Relaxed structures from a DFT study of Ti substituting for Si at the coincidence interface of C54 TiSi2(001) with bcc Ta(110)

They can include metastable forms and reference structures, such as a clean host or a free molecule. Learned potentials proposed many of the starting structures, and made any amorphous part.

A slab (Si71Ta60Ti37), relaxed in r2SCAN with the first 33 atoms held:
168
Lattice="7.1153 4.1324 0 -7.2 12.3972 0 0 0 33.49" pbc="T T F"
Ta 2.035 4.507 12.971
Ta -0.79 9.544 13.303
Ta -2.353 11.867 13.297
Ta -1.022 14.981 13.343
Ta 0.564 1.54 13.354
Ta 3.406 1.986 13.377
Ta -0.773 4.052 13.422
Ta 4.842 4.965 13.412
Ta -2.115 6.433 13.356
Ta 0.659 7.025 13.376
Ta 3.507 7.469 13.354
Ta -3.633 8.828 13.431
Ta 0.491 12.584 13.43
Ta 2.095 10.055 13.56
Ta -5.242 11.346 13.56
Si 4.44 3.232 15.46
Si -0.367 5.791 15.47
Si -2.848 10.268 15.456
Si -0.292 11.151 15.455
Si 2.057 1.671 15.593
Ti 2.036 4.512 15.587
Si -3.042 7.256 15.608
Si 2.013 7.353 15.588
Si -0.079 14.169 15.589
Si -0.278 2.968 15.663
Ti 6.833 4.409 15.73
Si 4.355 6.055 15.655
Ti -0.439 8.493 15.702
Ti 4.353 8.743 15.731
Ti -2.695 12.928 15.699
Ti 1.993 12.774 15.815
Si 1.973 9.988 16.05
Si -5.097 11.433 16.051
Ta 1.314 2.973 6.508
Ta 4.163 3.528 6.511
Ta -0.099 5.486 6.513
Ta 2.75 6.041 6.508
Ta 5.59 6.573 6.518
Ta -1.557 7.956 6.532
Ta 1.311 8.523 6.531
Ta 4.16 9.089 6.517
Ta -2.995 10.424 6.543
Ta -0.142 10.984 6.543
Ta 2.704 11.54 6.54
Ta -4.448 12.887 6.529
Ta -1.58 13.453 6.53
Ta 1.274 14.002 6.538
Ta -0.18 16.454 6.515
Ta 0.605 1.457 8.72
Ta -0.818 3.963 8.709
Ta 2.032 4.507 8.686
Ta 4.882 5.051 8.707
Ta -2.239 6.445 8.746
Ta 0.606 7.008 8.72
Ta 3.459 7.557 8.721
Ta -0.834 9.474 8.749
Ta -2.303 11.934 8.747
Ta -3.742 14.403 8.718
Ta -0.898 14.964 8.743
Ta -3.698 8.911 8.771
Ta 2.022 10.036 8.766
Ta -5.159 11.373 8.764
Ta 0.56 12.497 8.77
Ta 1.278 2.922 10.995
Ta 4.162 3.523 11.012
Ta 6.998 4.079 11.043
Ta -0.098 5.489 11.017
Ta 2.787 6.091 10.993
Ta 5.591 6.575 11.049
Ta -1.533 7.944 11.043
Ta 4.183 9.068 11.048
Ta -1.605 13.463 11.036
Ta 1.332 8.558 11.07
Ta -3.013 10.414 11.061
Ta -0.126 10.994 11.062
Ta 2.705 11.528 11.11
Ta -4.469 12.851 11.069
Ta 1.272 14.013 11.108
Si 3.284 3.848 17.744
Si 0.791 5.173 17.746
Ti 0.879 2.432 17.835
Si -1.466 3.811 17.812
Si 5.541 5.208 17.813
Ti -1.557 6.551 17.76
Ti 3.195 6.591 17.831
Si 0.84 7.957 17.811
Si -1.628 9.288 17.798
Si -1.501 12.135 17.796
Si -3.969 13.465 17.814
Ti -1.57 14.868 17.756
Si -3.898 7.977 17.907
Si 3.205 9.301 17.949
Si 0.769 13.454 17.903
Ti -3.853 10.695 17.952
Ti 0.727 10.728 17.95
Si -6.33 12.12 17.953
Si -1.567 5.167 19.95
Si -1.502 7.953 19.931
Si -1.62 13.474 19.941
Si 0.825 1.08 20.017
Ti 3.224 2.47 19.96
Si 5.642 3.847 19.957
Si 0.895 3.862 19.963
Si 3.18 5.162 19.956
Ti 0.849 6.558 19.953
Ti 5.593 6.577 19.981
Si 3.25 7.948 20.012
Si -3.97 9.312 20.044
Si 0.787 9.281 19.997
Ti -1.558 10.711 19.955
Ti 3.191 10.709 20.019
Si -3.911 12.14 19.999
Si 0.838 12.118 20.029
Ti 0.806 14.844 20.035
Si -0.307 1.769 22.129
Si 1.998 3.117 22.145
Ti -0.339 4.52 22.125
Ti 4.402 4.501 22.115
Si -2.661 5.875 22.095
Si 2.068 5.904 22.133
Si -0.377 7.237 22.097
Si 4.373 7.241 22.13
Ti -2.703 8.623 22.107
Ti 2.011 8.638 22.118
Si -0.333 10.06 22.094
Si -2.792 11.371 22.086
Si 1.967 11.418 22.117
Ti -5.15 12.767 22.117
Ti -0.402 12.792 22.111
Si -2.756 14.192 22.092
Si -0.451 15.526 22.123
Si -5.077 10.037 22.155
Si -0.255 5.949 24.246
Si 4.431 5.895 24.231
Si -2.867 7.226 24.175
Ti -0.258 8.689 24.204
Si -2.639 10.012 24.238
Si 2.069 10.09 24.224
Ti -2.727 12.773 24.189
Si -0.332 14.176 24.226
Si 2.088 1.747 24.262
Si -0.318 3.129 24.25
Si 4.342 3.073 24.316
Ti 6.827 4.478 24.296
Si 2.014 7.275 24.28
Ti 4.374 8.63 24.314
Si -0.429 11.439 24.305
Ti 2.043 12.773 24.282
Ti 2.019 4.548 24.351
Si -5.078 11.457 24.358
Si -1.841 6.248 26.112
Si -1.492 3.513 26.334
Si 5.423 5.124 26.318
Si 2.515 8.905 26.268
Si 0.715 13.523 26.334
Ti 0.772 2.353 26.422
Ti 3.223 6.422 26.396
Ti 0.487 7.244 26.368
Si -3.812 7.841 26.433
Si -1.469 9.389 26.371
Ti -3.841 10.475 26.4
Ti 0.837 10.822 26.394
Ti -3.94 13.417 26.424
Ti -1.453 14.926 26.381
Si -1.607 12.162 26.455
Si 3.269 3.661 26.64
Si -6.093 11.959 26.566
Si 1.217 4.801 26.925

A slab (Si71Ta60Ti37, net moment 1.8 μB), relaxed in r2SCAN with the first 33 atoms held:
168
Lattice="7.1153 4.1324 0 -7.2 12.3972 0 0 0 33.49" pbc="T T F"
Ta 2.035 4.507 12.971
Ta -0.79 9.544 13.303
Ta -2.353 11.867 13.297
Ta -1.022 14.981 13.343
Ta 0.564 1.54 13.354
Ta 3.406 1.986 13.377
Ta -0.773 4.052 13.422
Ta 4.842 4.965 13.412
Ta -2.115 6.433 13.356
Ta 0.659 7.025 13.376
Ta 3.507 7.469 13.354
Ta -3.633 8.828 13.431
Ta 0.491 12.584 13.43
Ta 2.095 10.055 13.56
Ta -5.242 11.346 13.56
Si 4.44 3.232 15.46
Si -0.367 5.791 15.47
Si -2.848 10.268 15.456
Si -0.292 11.151 15.455
Si 2.057 1.671 15.593
Ti 2.036 4.512 15.587
Si -3.042 7.256 15.608
Si 2.013 7.353 15.588
Si -0.079 14.169 15.589
Si -0.278 2.968 15.663
Ti 6.833 4.409 15.73
Si 4.355 6.055 15.655
Ti -0.439 8.493 15.702
Ti 4.353 8.743 15.731
Ti -2.695 12.928 15.699
Ti 1.993 12.774 15.815
Si 1.973 9.988 16.05
Si -5.097 11.433 16.051
Ti -2.251 6.466 4.555
Ta 1.338 2.952 6.489
Ta 4.157 3.532 6.511
Ta -0.09 5.489 6.454
Ta 2.791 6.053 6.478
Ta 5.632 6.57 6.487
Ta 1.302 8.522 6.484
Ta -3.045 10.431 6.515
Ta -0.188 10.975 6.513
Ta 2.694 11.534 6.486
Ta -4.443 12.882 6.53
Ta -1.579 13.448 6.529
Ta 1.242 14.021 6.516
Ta -0.189 16.462 6.516
Ta -1.552 7.993 6.588
Ta 4.151 9.05 6.567
Ta 0.607 1.456 8.721
Ta -0.806 3.957 8.7
Ta 2.037 4.509 8.667
Ta 4.885 5.053 8.706
Ta 0.614 7.007 8.708
Ta 3.456 7.539 8.744
Ta -2.309 11.934 8.747
Ta -3.743 14.403 8.722
Ta -0.901 14.964 8.746
Ta -2.237 6.443 8.791
Ta -3.711 8.917 8.762
Ta -0.829 9.493 8.773
Ta 2.012 10.038 8.755
Ta -5.166 11.374 8.764
Ta 0.554 12.497 8.751
Ta 1.277 2.925 10.992
Ta 4.164 3.523 11.014
Ta 6.999 4.077 11.044
Ta -0.098 5.49 11.012
Ta 2.784 6.085 10.989
Ta 5.59 6.572 11.048
Ta -1.535 7.946 11.043
Ta 4.186 9.068 11.05
Ta -1.609 13.464 11.037
Ta 1.334 8.557 11.063
Ta -3.015 10.413 11.058
Ta -0.124 11 11.059
Ta 2.706 11.527 11.107
Ta -4.471 12.852 11.069
Ta 1.271 14.01 11.103
Si 3.281 3.848 17.741
Si 0.789 5.184 17.744
Ti -1.572 14.866 17.749
Ti 0.878 2.433 17.833
Si -1.467 3.825 17.82
Si 5.544 5.212 17.805
Ti -1.557 6.553 17.765
Ti 3.197 6.598 17.828
Si 0.839 7.955 17.816
Si -1.627 9.291 17.806
Si -1.499 12.128 17.795
Si -3.971 13.457 17.816
Si -3.9 7.972 17.911
Ti 0.728 10.727 17.95
Si -6.333 12.119 17.948
Si 0.765 13.447 17.9
Si 3.203 9.301 17.95
Ti -3.857 10.692 17.956
Si 5.645 3.844 19.939
Si 3.171 5.169 19.939
Si -1.518 7.962 19.946
Si -1.612 13.469 19.931
Si 0.837 1.081 20.006
Ti 3.231 2.465 19.955
Si 0.876 3.862 19.953
Si -1.608 5.188 19.989
Ti 0.819 6.56 19.969
Ti 5.585 6.577 19.968
Si 3.237 7.95 20.016
Si 0.785 9.281 20.002
Ti -1.558 10.713 19.968
Ti 3.187 10.703 20.026
Si -3.901 12.133 20.013
Si 0.85 12.108 20.031
Ti 0.817 14.84 20.023
Si -3.959 9.304 20.055
Si -0.309 1.771 22.092
Si 2.003 3.145 22.096
Ti -0.342 4.522 22.125
Ti 4.406 4.505 22.083
Si 2.07 5.902 22.101
Si 4.369 7.24 22.13
Si -0.439 7.27 22.142
Ti -2.725 8.62 22.144
Ti 2.009 8.635 22.132
Si -5.069 10.045 22.149
Si -0.332 10.053 22.086
Si -2.777 11.372 22.13
Si 2.007 11.44 22.134
Ti -5.151 12.773 22.117
Ti -0.38 12.805 22.091
Si -2.74 14.162 22.098
Si -0.45 15.51 22.086
Si -2.705 5.907 22.173
Si 2.058 1.781 24.23
Si -0.347 3.097 24.24
Si 4.352 3.117 24.225
Ti 6.802 4.48 24.199
Si -0.333 5.979 24.222
Ti -0.158 8.758 24.233
Si 2.264 10.171 24.177
Si -0.344 11.422 24.193
Si -0.336 14.171 24.238
Ti 2.016 4.538 24.289
Si 4.472 5.859 24.253
Si 1.99 7.212 24.275
Si -2.64 9.928 24.303
Si -5.166 11.397 24.294
Ti -2.746 12.767 24.282
Ti 2.022 12.827 24.298
Ti 4.403 8.561 24.353
Si -1.792 6.054 26.078
Si 2.442 8.776 26.186
Ti 0.927 10.784 26.287
Si -1.372 11.997 26.32
Si -4.112 13.502 26.339
Ti -1.653 14.753 26.326
Ti 0.809 2.313 26.401
Si -1.417 3.507 26.38
Si 3.197 3.693 26.427
Si 5.584 5.013 26.358
Ti 3.251 6.367 26.407
Ti 0.38 7.243 26.385
Si -1.503 9.437 26.428
Ti -3.842 10.739 26.382
Si -6.38 12.033 26.387
Si 0.707 13.556 26.445
Si 1.075 4.794 26.852
Si -4.375 8.321 26.86
